Relaxed surfaces of PtSi2 (Pnnm)

Miller indices refer to the conventional cell with roughly a = 5.5 Å, b = 6.0 Å, c = 2.9 Å. A slab's termination, or an adsorbate's site, needn't be the most stable one. Unless it was free, the lattice is the bulk crystal's, which may come from another functional.

A (101) slab (10 Pt and 20 Si atoms), relaxed in r2SCAN:
30
Lattice="6.0501 0 0 0 6.2888 0 0 0 25.1253" pbc="T T F"
Pt 3.024 2.684 7.462
Pt 0.001 5.828 7.462
Si 3.736 0.392 7.642
Si 5.339 3.537 7.642
Si 0.803 1.792 7.671
Si 2.222 4.936 7.671
Si 5.342 0.184 9.64
Si 3.733 3.329 9.64
Pt 0.006 2.501 10.041
Pt 3.019 5.646 10.041
Si 2.267 1.671 10.435
Si 0.758 4.815 10.435
Si 5.311 1.481 12.146
Si 3.765 4.626 12.146
Pt 3.025 0.651 12.563
Pt 0 3.795 12.563
Si 2.286 2.965 12.979
Si 0.74 6.109 12.979
Si 5.292 2.775 14.691
Si 3.783 5.92 14.691
Pt 3.031 1.944 15.084
Pt 6.044 5.089 15.084
Si 0.708 1.117 15.485
Si 2.317 4.261 15.485
Si 2.314 0.909 17.483
Si 3.828 2.654 17.454
Si 0.711 4.053 17.483
Si 5.247 5.798 17.454
Pt 6.049 1.762 17.664
Pt 3.026 4.906 17.664
